Relaxed structures: GeI2 on MoSe2

In the stack, the two sheets are strained by up to about 3% to share a cell.

The stack (Ge4I8Mo7Se14), relaxed in r2SCAN+rVV10:
33
Lattice="8.604 0 0 4.302 7.4513 0 0 0 24.4647" pbc="T T F"
Se 3.689 0.713 6.98
Se 9.22 1.773 6.981
Se 6.143 2.839 6.98
Se 3.073 3.901 6.982
Se 8.605 4.966 6.975
Se 5.528 6.032 6.979
Se 11.063 7.097 6.981
Mo 8.603 0.001 8.661
Mo 5.533 1.064 8.661
Mo 2.458 2.128 8.664
Mo 7.987 3.19 8.655
Mo 4.915 4.259 8.661
Mo 10.45 5.321 8.657
Mo 7.375 6.389 8.651
Se 3.694 0.705 10.339
Se 9.215 1.775 10.344
Se 6.143 2.844 10.341
Se 3.07 3.901 10.346
Se 8.6 4.966 10.319
Se 5.537 6.037 10.336
Se 11.063 7.091 10.343
I 2.457 1.415 13.993
I 6.766 1.411 13.991
I 4.607 5.131 13.994
I 8.921 5.142 14.014
Ge 0.31 0.175 15.715
Ge 4.614 0.171 15.718
Ge 2.464 3.899 15.717
Ge 6.763 3.896 15.719
I 4.613 2.654 17.437
I 8.912 2.651 17.436
I 6.763 6.38 17.435
I 11.065 6.38 17.436
